Relaxed structures from a DFT study of a Si dangling bond (backed by three O) near the interface of SiO2 on the polar faces of 4H-SiC

They can include metastable forms and reference structures, such as a clean host or a free molecule. Learned potentials proposed many of the starting structures, and made any amorphous part.

A reaction's end (C91H10NO63Si120, net moment 1 μB), relaxed in r2SCAN:
285
Lattice="11.0972 0 0 -0.4268 11.089 0 -0.8096 0.6209 25.9901" pbc="T T T"
C 4.05 4.639 0.501
C 4.927 1.64 0.635
C 3.161 7.63 0.62
C 7.952 1.046 0.727
C 1.878 2.386 0.749
C 0.961 5.306 0.717
C 6.147 6.868 0.696
C 8.267 9.031 0.69
C 2.31 10.566 0.746
C 10.842 0.117 0.75
C 10.005 3.056 0.774
C 7.024 3.895 0.77
C 9.173 6.072 0.808
C 0.175 8.294 0.793
C 5.296 9.82 0.773
Si 3.617 2.899 1.228
Si 2.742 5.859 1.165
Si 6.589 2.179 1.342
Si 5.73 5.133 1.291
Si 7.846 7.327 1.347
Si 4.867 8.091 1.329
Si 1.886 8.824 1.335
Si 7.025 10.325 1.262
Si 1.451 0.665 1.37
Si 0.597 3.583 1.375
Si 8.73 4.322 1.383
Si -0.234 6.59 1.427
Si 9.975 9.504 1.367
Si 4.026 11.047 1.352
Si 9.626 1.369 1.485
C 2.744 5.847 3.118
C 1.462 0.672 3.25
C 6.588 2.154 3.227
C 3.614 2.901 3.154
C 5.721 5.115 3.188
C 7.869 7.323 3.227
C 4.871 8.076 3.21
C 1.898 8.809 3.223
C 9.993 9.525 3.248
C 7.028 10.315 3.182
C 4.029 11.04 3.231
C 9.596 1.391 3.32
C 0.613 3.612 3.252
C 8.729 4.359 3.255
C -0.228 6.575 3.28
Si 3.179 1.181 3.85
Si 5.304 3.389 3.837
Si 2.334 4.128 3.815
Si 7.432 5.598 3.849
Si 4.442 6.344 3.819
Si 1.49 7.076 3.845
Si 6.585 8.575 3.832
Si 6.165 0.432 3.854
Si 0.204 1.899 3.913
Si 8.293 2.635 3.884
Si 10.44 4.847 3.885
Si 9.576 7.808 3.882
Si 3.6 9.311 3.859
Si 0.612 10.03 3.873
Si 8.72 10.754 3.891
C 6.166 0.42 5.747
C 5.309 3.383 5.737
C 2.339 4.128 5.727
C 7.438 5.598 5.74
C 4.45 6.346 5.722
C 1.49 7.076 5.741
C 6.586 8.568 5.731
C 3.18 1.175 5.753
C 0.197 1.9 5.787
C 8.293 2.634 5.763
C 10.439 4.852 5.763
C 9.581 7.81 5.764
C 3.604 9.307 5.753
C 0.618 10.032 5.767
C 8.72 10.757 5.772
Si 1.478 0.671 6.4
Si 9.576 1.398 6.383
Si 6.582 2.14 6.375
Si 3.609 2.895 6.383
Si 0.636 3.631 6.378
Si 8.724 4.364 6.37
Si 5.726 5.114 6.359
Si 2.759 5.847 6.38
Si -0.22 6.581 6.369
Si 7.861 7.33 6.361
Si 4.881 8.069 6.369
Si 1.904 8.801 6.387
Si 10.007 9.534 6.396
Si 7.012 10.28 6.393
Si 4.034 11.029 6.387
C 8.729 4.361 8.246
C 5.725 5.115 8.242
C -0.214 6.585 8.245
C 7.861 7.336 8.236
C 1.478 0.674 8.288
C 9.576 1.395 8.255
C 6.58 2.13 8.257
C 3.612 2.889 8.282
C 0.643 3.632 8.256
C 2.758 5.845 8.277
C 4.885 8.067 8.264
C 1.906 8.8 8.277
C 10.01 9.539 8.279
C 7.013 10.283 8.284
C 4.034 11.024 8.284
Si 6.992 3.862 8.84
Si 9.161 6.118 8.83
Si 7.873 0.921 8.916
Si 4.882 1.655 8.94
Si 1.909 2.405 8.925
Si 10.038 3.111 8.852
Si 4.033 4.612 8.92
Si 1.052 5.35 8.914
Si 6.163 6.834 8.892
Si 3.188 7.569 8.919
Si 0.197 8.304 8.903
Si 8.295 9.049 8.905
Si 5.308 9.786 8.923
Si 2.33 10.526 8.916
Si -0.665 11.27 8.909
C 10.052 3.099 10.712
C 6.985 3.851 10.69
C 9.163 6.123 10.679
C 7.879 0.925 10.825
C 1.908 2.412 10.831
C 4.039 4.612 10.827
C 1.053 5.346 10.824
C 6.167 6.832 10.789
C 3.194 7.57 10.826
C 0.194 8.298 10.793
C 8.296 9.048 10.8
C 5.31 9.785 10.828
C 2.327 10.526 10.804
C -0.667 11.278 10.8
C 4.88 1.653 10.868
Si 8.733 4.358 11.11
Si 1.473 0.678 11.415
Si 5.772 5.095 11.399
Si -0.256 6.564 11.407
Si 7.882 7.302 11.398
Si 1.897 8.801 11.426
Si 10.015 9.546 11.402
Si 7.021 10.282 11.446
Si 9.588 1.43 11.456
Si 6.607 2.166 11.456
Si 3.602 2.904 11.506
Si 0.605 3.625 11.463
Si 2.767 5.846 11.467
Si 4.903 8.06 11.475
Si 4.022 11 11.483
C 8.741 4.342 12.833
C 1.479 0.679 13.271
C 5.819 5.08 13.277
C -0.282 6.537 13.309
C 7.903 7.274 13.296
C 1.88 8.797 13.3
C 10.019 9.562 13.27
C 7.023 10.282 13.334
C 9.588 1.457 13.433
C 6.622 2.176 13.385
C 0.567 3.628 13.415
C 2.788 5.861 13.375
C 4.923 8.052 13.421
C 4.021 10.98 13.403
C 3.585 2.922 13.467
Si 7.637 5.438 13.812
Si 8.357 2.882 13.891
Si 10.197 4.794 13.863
Si 1.424 7.074 13.912
Si 9.598 7.819 13.859
Si 0.621 10.047 13.893
Si 8.732 10.784 13.932
Si 6.169 0.429 13.971
Si 3.168 1.149 13.967
Si 0.229 1.876 14.001
Si 5.353 3.412 13.975
Si 4.564 6.292 13.955
Si 6.665 8.531 13.977
Si 3.559 9.215 14.041
Si 2.248 4.196 14.054
C 8.72 4.409 15.157
H 1.262 7.153 15.359
O 9.543 7.961 15.49
O 0.676 10.214 15.541
O 6.044 0.43 15.587
O 2.968 1.026 15.599
O 5.529 3.607 15.598
O 4.815 6.14 15.58
O 6.996 8.582 15.61
O 8.742 10.539 15.565
O 0.438 1.661 15.663
O 1.979 4.48 15.668
O 3.325 8.936 15.656
Si 8.496 9.03 16.137
Si 1.543 0.546 16.226
H 8.694 4.448 16.242
Si 5.231 4.887 16.562
Si 6.229 0.768 17.143
H 10.422 1.697 17.109
Si 2.424 5.115 17.104
O 2.472 6.733 17.11
Si 3.093 8.236 17.118
O 7.474 1.788 17.274
O 3.888 4.517 17.395
O 6.33 5.209 17.677
O 8.773 9.001 17.704
O 4.912 1.499 17.755
O 4.558 8.203 17.783
O 1.243 11.505 17.828
O 6.086 10.431 17.879
O 10.02 1.468 17.96
O 2.091 9.091 18.068
Si 8.624 2.151 18.35
O 1.517 4.569 18.338
O 8.809 3.767 18.442
O 9.007 6.503 18.618
Si 5.602 9.076 18.632
Si 8.422 7.99 18.912
Si 1.494 10.322 18.935
O 6.81 8.081 19.039
Si 4.595 2.251 19.163
O 3.018 2.602 19.322
Si 5.843 5.134 19.367
Si 8.758 5.084 19.385
O 5.495 3.522 19.478
O 8.136 1.484 19.749
Si 1.885 3.685 19.655
O 0.081 10.026 19.654
O 4.883 9.541 19.996
O 7.327 5.242 20.085
O 0.547 2.961 20.211
O 2.529 10.662 20.157
O 4.999 1.16 20.287
O 9.077 8.569 20.263
O 9.865 4.877 20.552
Si 4.079 10.765 20.659
Si 10.089 9.704 20.801
O 2.392 4.659 20.902
Si 8.648 1.181 21.243
Si -0.529 3.602 21.257
H 4.156 5.239 21.298
N 5.143 5.476 21.262
O 9.23 10.996 21.27
H 5.254 6.456 21.498
O 9.495 2.494 21.702
O 1.025 6.716 21.764
H 5.644 4.931 21.961
O -0.247 9.057 22.083
O 7.341 0.942 22.194
Si 1.587 5.256 22.194
O 4.517 10.667 22.221
O 0.356 4.224 22.496
Si 0.168 7.665 22.76
Si 5.617 11.532 23.054
O 9.941 6.816 23.201
O 2.506 5.508 23.508
O 5.215 1.589 23.811
O 1.123 7.93 24.05
O 8.809 4.473 24.094
O 4.106 3.714 24.21
O 9.753 2.042 24.305
O 5.059 6.001 24.305
O 3.918 8.183 24.259
O 6.655 8.256 24.267
O 2.379 10.125 24.326
O 8.702 10.381 24.323
O 6.156 10.669 24.299
O -0.008 11.252 24.322
O 2.618 1.594 24.357
Si 9.573 5.888 24.466
Si 3.655 5.182 24.615
Si 4.072 2.213 24.74
Si 5.303 7.526 24.827
Si 2.425 8.572 24.764
Si 7.306 9.681 24.827
Si 1.491 11.33 24.894
Si 9.623 11.635 24.875
Si 8.788 3.13 25.038
O 7.434 2.151 25.318
O -0.108 5.673 25.275
O 8.53 6.774 25.348
H 0.987 3.018 25.644
H 6.247 4.502 25.666
H -0.654 8.868 25.687
H 4.454 10.45 25.67

A reaction's end (C91H10NO63Si120, net moment 1 μB), relaxed in r2SCAN:
285
Lattice="11.0972 0 0 -0.4268 11.089 0 -0.8096 0.6209 25.9901" pbc="T T T"
C 4.061 4.643 0.504
C 4.933 1.641 0.646
C 3.17 7.635 0.631
C 7.959 1.052 0.742
C 0.974 5.308 0.735
C 6.159 6.869 0.704
C 8.276 9.035 0.705
C 10.849 0.118 0.764
C 1.888 2.39 0.761
C 10.012 3.062 0.783
C 7.031 3.899 0.78
C 9.182 6.073 0.819
C 0.183 8.296 0.805
C 5.303 9.823 0.788
C 2.316 10.569 0.76
Si 3.627 2.904 1.243
Si 2.757 5.862 1.181
Si 5.737 5.135 1.308
Si 4.877 8.093 1.346
Si 1.893 8.828 1.349
Si 7.032 10.328 1.284
Si 1.457 0.671 1.388
Si 6.592 2.186 1.357
Si 0.605 3.582 1.392
Si 8.736 4.325 1.395
Si -0.227 6.593 1.443
Si 7.854 7.329 1.363
Si 9.983 9.507 1.386
Si 4.032 11.051 1.368
Si 9.635 1.373 1.502
C 2.751 5.848 3.13
C 6.59 2.156 3.239
C 3.617 2.904 3.169
C 5.726 5.117 3.203
C 7.874 7.324 3.241
C 4.876 8.079 3.224
C 1.903 8.81 3.236
C 7.033 10.315 3.198
C 4.033 11.043 3.245
C 1.467 0.672 3.266
C 9.599 1.395 3.334
C 0.616 3.615 3.266
C 8.734 4.361 3.267
C -0.225 6.579 3.293
C 9.998 9.529 3.266
Si 5.307 3.391 3.847
Si 2.336 4.13 3.83
Si 4.446 6.347 3.83
Si 6.588 8.576 3.844
Si 6.171 0.433 3.868
Si 3.181 1.183 3.863
Si 0.208 1.9 3.922
Si 8.295 2.635 3.898
Si 10.444 4.849 3.898
Si 7.436 5.599 3.863
Si 1.495 7.075 3.859
Si 9.58 7.81 3.895
Si 3.605 9.312 3.872
Si 0.618 10.031 3.887
Si 8.722 10.759 3.905
C 2.34 4.125 5.742
C 4.45 6.343 5.737
C 6.587 8.565 5.746
C 6.166 0.418 5.762
C 3.181 1.172 5.768
C 0.197 1.898 5.801
C 8.294 2.634 5.779
C 5.309 3.381 5.751
C 10.439 4.851 5.778
C 7.439 5.597 5.754
C 1.489 7.074 5.755
C 9.581 7.808 5.779
C 3.604 9.303 5.767
C 0.618 10.03 5.783
C 8.721 10.756 5.787
Si 1.478 0.67 6.412
Si 9.575 1.398 6.396
Si 6.583 2.14 6.388
Si 3.609 2.894 6.394
Si 0.636 3.63 6.391
Si 8.724 4.363 6.382
Si 5.727 5.112 6.37
Si 2.758 5.845 6.39
Si -0.219 6.579 6.382
Si 7.861 7.328 6.374
Si 4.881 8.068 6.38
Si 1.905 8.799 6.397
Si 10.007 9.533 6.408
Si 7.012 10.28 6.404
Si 4.034 11.026 6.398
C 1.477 0.675 8.304
C 9.575 1.399 8.273
C 6.579 2.134 8.275
C 3.611 2.892 8.298
C 0.641 3.634 8.273
C 8.728 4.364 8.264
C 5.725 5.117 8.258
C 2.757 5.847 8.293
C -0.216 6.588 8.263
C 7.861 7.337 8.254
C 4.884 8.069 8.28
C 1.905 8.802 8.293
C 10.009 9.541 8.295
C 7.012 10.285 8.3
C 4.032 11.026 8.299
Si 9.16 6.119 8.846
Si 7.872 0.924 8.928
Si 4.88 1.657 8.95
Si 1.907 2.407 8.935
Si 10.035 3.115 8.868
Si 6.992 3.865 8.855
Si 4.032 4.615 8.929
Si 1.05 5.353 8.924
Si 6.162 6.837 8.904
Si 3.186 7.572 8.928
Si 0.196 8.309 8.916
Si 8.295 9.053 8.917
Si 5.307 9.79 8.932
Si 2.329 10.529 8.928
Si -0.666 11.272 8.921
C 10.046 3.108 10.734
C 6.985 3.86 10.712
C 9.159 6.127 10.701
C 7.877 0.933 10.845
C 1.906 2.417 10.845
C 4.036 4.619 10.841
C 1.049 5.352 10.84
C 6.165 6.837 10.808
C 3.19 7.577 10.841
C 0.193 8.305 10.811
C 8.294 9.056 10.815
C 5.308 9.792 10.843
C 2.325 10.532 10.823
C -0.669 11.281 10.816
C 4.879 1.656 10.881
Si 8.73 4.365 11.137
Si 1.469 0.684 11.427
Si 5.769 5.098 11.413
Si -0.263 6.572 11.419
Si 7.883 7.309 11.411
Si 1.894 8.808 11.436
Si 10.011 9.55 11.415
Si 9.589 1.437 11.469
Si 6.601 2.177 11.467
Si 3.601 2.907 11.507
Si 0.599 3.628 11.475
Si 2.761 5.851 11.467
Si 4.9 8.067 11.477
Si 7.02 10.288 11.454
Si 4.019 11.006 11.489
C 8.734 4.347 12.867
C 1.475 0.68 13.292
C 5.809 5.086 13.305
C -0.289 6.543 13.327
C 7.897 7.281 13.315
C 1.877 8.8 13.323
C 10.013 9.568 13.294
C 6.614 2.185 13.407
C 0.563 3.632 13.437
C 2.778 5.862 13.383
C 4.915 8.06 13.432
C 7.018 10.287 13.352
C 4.018 10.986 13.421
C 9.582 1.462 13.451
C 3.577 2.922 13.477
Si 7.631 5.45 13.841
Si 8.353 2.88 13.921
Si 10.196 4.803 13.89
Si 4.546 6.305 13.937
Si 1.415 7.075 13.917
Si 9.593 7.824 13.869
Si 0.614 10.05 13.908
Si 8.727 10.791 13.948
Si 6.168 0.437 13.971
Si 3.16 1.152 13.977
Si 0.221 1.88 14.005
Si 5.337 3.414 13.968
Si 2.249 4.193 14.048
Si 6.658 8.534 13.983
Si 3.557 9.224 14.043
C 8.717 4.411 15.191
H 1.266 7.143 15.369
O 9.532 7.96 15.511
O 6.051 0.445 15.598
O 2.96 1.036 15.619
O 5.46 3.614 15.628
O 4.757 6.173 15.591
O 6.973 8.581 15.631
O 0.676 10.213 15.565
O 8.727 10.539 15.59
O 0.422 1.664 15.681
O 2.044 4.459 15.691
O 3.347 8.952 15.686
Si 8.479 9.025 16.141
Si 1.53 0.554 16.233
H 8.703 4.453 16.278
Si 5.154 4.912 16.523
Si 6.203 0.782 17.142
H 10.386 1.742 17.065
Si 2.387 5.131 17.114
Si 3.049 8.254 17.116
O 2.421 6.751 17.161
O 7.43 1.809 17.348
O 3.885 4.628 17.505
O 4.87 1.509 17.741
O 6.265 5.268 17.673
O 8.726 8.987 17.721
O 1.655 0.428 17.845
O 10.021 1.565 17.948
O 4.506 8.145 17.857
O 6.022 10.439 17.892
O 2.081 9.109 18.093
O 1.481 4.568 18.341
Si 8.61 2.157 18.395
O 8.704 3.787 18.557
Si 5.561 9.096 18.645
O 8.937 6.506 18.73
Si 8.379 8.019 18.953
Si 1.459 10.336 18.952
O 6.752 8.072 19.059
Si 4.524 2.189 19.161
Si 5.969 4.947 19.233
H 4.417 6.768 19.198
O 2.972 2.594 19.315
O 5.433 3.482 19.498
Si 8.739 5.095 19.507
Si 1.844 3.686 19.659
O 0.043 10.025 19.654
O 8.166 1.452 19.784
N 4.728 6.099 19.919
O 4.827 9.515 20.014
O 0.505 2.991 20.226
O 7.241 5.233 20.16
O 2.49 10.662 20.188
O 4.968 1.128 20.277
H 3.897 5.61 20.298
O 9.012 8.62 20.296
O 9.824 4.892 20.669
H 5.145 6.653 20.669
Si 4.039 10.746 20.701
Si 10.081 9.709 20.837
O 2.425 4.675 20.868
Si 8.653 1.172 21.297
Si -0.53 3.604 21.333
O 9.258 11.01 21.33
O 9.484 2.501 21.739
O 1.043 6.699 21.754
O -0.231 9.027 22.073
O 7.325 0.932 22.201
Si 1.638 5.259 22.206
O 4.512 10.663 22.24
O 0.423 4.207 22.515
Si 0.191 7.645 22.776
Si 5.612 11.53 23.092
O 9.966 6.796 23.204
O 2.561 5.527 23.49
O 5.205 1.587 23.82
O 1.157 7.919 24.041
O 8.847 4.465 24.089
O 4.102 3.71 24.214
O 9.758 2.037 24.314
O 5.082 6.006 24.295
O 3.936 8.191 24.267
O 6.67 8.261 24.271
O 2.379 10.125 24.328
O 8.703 10.388 24.326
O 6.159 10.663 24.316
O -0.004 11.248 24.33
O 2.617 1.592 24.36
Si 9.588 5.885 24.488
Si 3.688 5.185 24.63
Si 4.066 2.216 24.763
Si 5.321 7.525 24.838
Si 2.445 8.576 24.784
Si 7.318 9.679 24.851
Si 1.495 11.329 24.914
Si 9.631 11.634 24.898
Si 8.796 3.131 25.055
O 7.439 2.155 25.324
O -0.089 5.687 25.286
O 8.538 6.77 25.353
H 0.995 3.022 25.656
H 6.257 4.506 25.676
H -0.649 8.871 25.7
H 4.459 10.455 25.686

A reaction's end (C91H10NO63Si120, net moment 1 μB), relaxed in r2SCAN:
285
Lattice="11.0972 0 0 -0.4268 11.089 0 -0.8096 0.6209 25.9901" pbc="T T T"
C 4.056 4.631 0.504
C 4.928 1.63 0.644
C 3.164 7.622 0.624
C 7.955 1.038 0.734
C 0.965 5.298 0.724
C 6.153 6.859 0.699
C 8.27 9.024 0.698
C 10.845 0.109 0.759
C 1.881 2.379 0.756
C 10.007 3.048 0.781
C 7.028 3.887 0.775
C 9.177 6.064 0.816
C 0.178 8.286 0.799
C 5.298 9.812 0.779
C 2.312 10.557 0.754
Si 3.621 2.893 1.232
Si 2.748 5.85 1.167
Si 6.591 2.172 1.346
Si 5.733 5.126 1.293
Si 4.872 8.082 1.33
Si 1.89 8.815 1.34
Si 7.028 10.318 1.267
Si 1.454 0.658 1.376
Si 0.6 3.575 1.38
Si 8.732 4.314 1.389
Si -0.231 6.582 1.433
Si 7.848 7.318 1.352
Si 9.978 9.496 1.373
Si 4.029 11.039 1.359
Si 9.628 1.362 1.491
C 2.746 5.84 3.123
C 6.59 2.148 3.233
C 3.616 2.895 3.16
C 5.724 5.109 3.194
C 7.871 7.317 3.234
C 4.874 8.069 3.215
C 1.901 8.803 3.229
C 7.03 10.309 3.189
C 4.03 11.033 3.238
C 1.464 0.666 3.257
C 9.598 1.385 3.327
C 0.614 3.606 3.259
C 8.731 4.353 3.261
C -0.226 6.569 3.287
C 9.996 9.518 3.256
Si 5.306 3.384 3.842
Si 2.337 4.123 3.819
Si 4.444 6.338 3.823
Si 1.493 7.069 3.85
Si 6.587 8.569 3.836
Si 6.167 0.426 3.859
Si 3.181 1.176 3.855
Si 0.206 1.893 3.918
Si 8.294 2.63 3.889
Si 10.441 4.841 3.891
Si 7.434 5.592 3.854
Si 9.578 7.802 3.888
Si 3.602 9.304 3.864
Si 0.615 10.024 3.878
Si 8.722 10.748 3.896
C 5.31 3.379 5.744
C 2.34 4.124 5.733
C 7.439 5.594 5.746
C 4.451 6.341 5.728
C 1.491 7.072 5.747
C 6.587 8.564 5.737
C 6.167 0.416 5.753
C 3.181 1.171 5.759
C 0.198 1.896 5.794
C 8.294 2.63 5.77
C 10.44 4.848 5.77
C 9.582 7.806 5.77
C 3.605 9.302 5.759
C 0.619 10.028 5.774
C 8.721 10.753 5.778
Si 1.479 0.667 6.405
Si 9.576 1.394 6.388
Si 6.583 2.136 6.38
Si 3.61 2.892 6.388
Si 0.637 3.627 6.383
Si 8.725 4.36 6.375
Si 5.727 5.11 6.364
Si 2.76 5.843 6.384
Si -0.219 6.577 6.374
Si 7.862 7.326 6.366
Si 4.882 8.065 6.373
Si 1.905 8.797 6.391
Si 10.008 9.531 6.401
Si 7.012 10.277 6.397
Si 4.034 11.025 6.392
C 5.725 5.112 8.248
C 7.86 7.333 8.242
C 1.478 0.672 8.295
C 9.575 1.393 8.261
C 6.58 2.128 8.264
C 3.612 2.887 8.289
C 0.643 3.629 8.263
C 8.729 4.359 8.253
C 2.758 5.842 8.284
C -0.214 6.582 8.251
C 4.885 8.065 8.27
C 1.905 8.798 8.282
C 10.009 9.537 8.285
C 7.013 10.281 8.29
C 4.033 11.022 8.29
Si 6.991 3.86 8.846
Si 9.161 6.116 8.835
Si 7.872 0.919 8.922
Si 4.881 1.654 8.945
Si 1.909 2.403 8.931
Si 10.038 3.108 8.857
Si 4.032 4.61 8.925
Si 1.052 5.348 8.918
Si 6.162 6.832 8.896
Si 3.187 7.567 8.923
Si 0.196 8.302 8.907
Si 8.295 9.047 8.91
Si 5.307 9.785 8.928
Si 2.33 10.524 8.921
Si -0.665 11.268 8.914
C 10.05 3.098 10.719
C 6.984 3.851 10.697
C 9.161 6.122 10.684
C 7.877 0.925 10.833
C 1.908 2.412 10.839
C 4.037 4.612 10.835
C 1.052 5.346 10.829
C 6.165 6.832 10.795
C 3.192 7.569 10.831
C 0.191 8.297 10.797
C 8.294 9.048 10.805
C 5.308 9.785 10.834
C 2.326 10.526 10.809
C -0.669 11.277 10.806
C 4.879 1.653 10.876
Si 8.731 4.357 11.116
Si 1.472 0.678 11.42
Si 5.77 5.095 11.405
Si -0.258 6.564 11.409
Si 7.881 7.302 11.402
Si 1.894 8.801 11.427
Si 10.012 9.546 11.406
Si 9.586 1.429 11.462
Si 6.605 2.167 11.463
Si 3.601 2.904 11.514
Si 0.603 3.624 11.468
Si 2.764 5.846 11.47
Si 4.901 8.061 11.478
Si 7.019 10.282 11.452
Si 4.021 11 11.488
C 8.739 4.343 12.84
C 1.477 0.68 13.277
C 5.816 5.084 13.287
C -0.285 6.537 13.312
C 7.9 7.275 13.3
C 1.875 8.798 13.299
C 10.015 9.562 13.275
C 7.02 10.283 13.341
C 9.585 1.457 13.441
C 6.62 2.179 13.396
C 0.564 3.628 13.421
C 2.784 5.862 13.379
C 4.919 8.056 13.424
C 4.019 10.982 13.409
C 3.584 2.925 13.482
Si 7.636 5.441 13.816
Si 8.356 2.883 13.898
Si 10.195 4.796 13.868
Si 1.42 7.077 13.914
Si 9.597 7.819 13.862
Si 0.617 10.047 13.897
Si 8.73 10.783 13.94
Si 6.167 0.431 13.977
Si 3.165 1.149 13.975
Si 0.226 1.877 14.006
Si 5.352 3.417 13.987
Si 4.557 6.299 13.952
Si 6.663 8.531 13.983
Si 3.551 9.218 14.039
Si 2.243 4.199 14.062
C 8.72 4.411 15.165
H 1.258 7.154 15.362
O 9.543 7.956 15.493
O 0.667 10.213 15.544
O 6.049 0.441 15.594
O 2.962 1.024 15.608
O 5.535 3.629 15.617
O 4.799 6.156 15.583
O 6.996 8.576 15.616
O 3.298 8.941 15.649
O 8.74 10.533 15.574
O 0.434 1.662 15.668
O 1.971 4.488 15.677
Si 8.497 9.023 16.144
Si 1.535 0.544 16.233
H 8.7 4.451 16.25
Si 5.19 4.906 16.561
Si 6.232 0.775 17.15
H 10.404 1.717 17.093
Si 2.401 5.123 17.116
O 2.47 6.74 17.116
Si 3.088 8.245 17.116
O 7.456 1.819 17.297
O 3.868 4.521 17.407
O 6.257 5.277 17.711
O 4.571 8.247 17.732
O 8.78 8.979 17.71
O 4.898 1.475 17.762
O 1.23 11.498 17.834
O 6.125 10.445 17.881
O 10.013 1.493 17.951
O 2.091 9.09 18.076
O 1.496 4.572 18.347
Si 8.618 2.155 18.371
O 8.776 3.774 18.491
Si 5.606 9.092 18.613
O 8.977 6.49 18.676
Si 8.411 7.991 18.931
Si 1.484 10.317 18.942
O 6.798 8.079 19.031
Si 4.556 2.224 19.165
O 2.983 2.583 19.298
Si 5.891 5.057 19.325
O 5.454 3.508 19.455
Si 8.743 5.078 19.454
Si 1.857 3.67 19.659
O 0.07 10.015 19.655
O 8.147 1.465 19.762
N 4.743 6.093 19.973
O 4.879 9.558 19.97
O 7.287 5.216 20.131
O 0.512 2.956 20.208
O 2.516 10.662 20.164
O 4.973 1.162 20.303
O 9.057 8.579 20.279
H 3.888 5.722 20.353
H 5.044 6.922 20.458
O 9.843 4.871 20.618
Si 4.067 10.758 20.668
Si 10.091 9.695 20.816
O 2.388 4.62 20.903
Si 8.65 1.165 21.263
Si -0.532 3.587 21.294
O 9.244 10.99 21.294
H 3.137 8.191 21.587
O 9.487 2.48 21.726
O 1.019 6.674 21.766
O -0.232 9.031 22.079
O 7.338 0.919 22.199
Si 1.61 5.225 22.204
O 4.521 10.649 22.222
O 0.378 4.19 22.517
Si 0.18 7.64 22.763
Si 5.616 11.515 23.064
O 9.946 6.805 23.209
O 2.512 5.495 23.519
O 5.209 1.562 23.824
O 1.137 7.912 24.047
O 8.82 4.462 24.099
O 4.111 3.698 24.224
O 9.757 2.032 24.315
O 5.067 5.992 24.306
O 3.932 8.185 24.272
O 6.67 8.245 24.275
O 2.378 10.115 24.33
O 8.705 10.373 24.33
O 6.158 10.653 24.307
O -0.007 11.24 24.329
O 2.615 1.585 24.365
Si 9.576 5.879 24.474
Si 3.672 5.171 24.611
Si 4.071 2.201 24.749
Si 5.315 7.512 24.822
Si 2.434 8.561 24.766
Si 7.312 9.668 24.835
Si 1.493 11.32 24.901
Si 9.626 11.626 24.884
Si 8.79 3.122 25.044
O 7.436 2.141 25.324
O -0.104 5.666 25.283
O 8.535 6.764 25.357
H 0.99 3.011 25.65
H 6.25 4.495 25.67
H -0.652 8.86 25.694
H 4.456 10.444 25.677
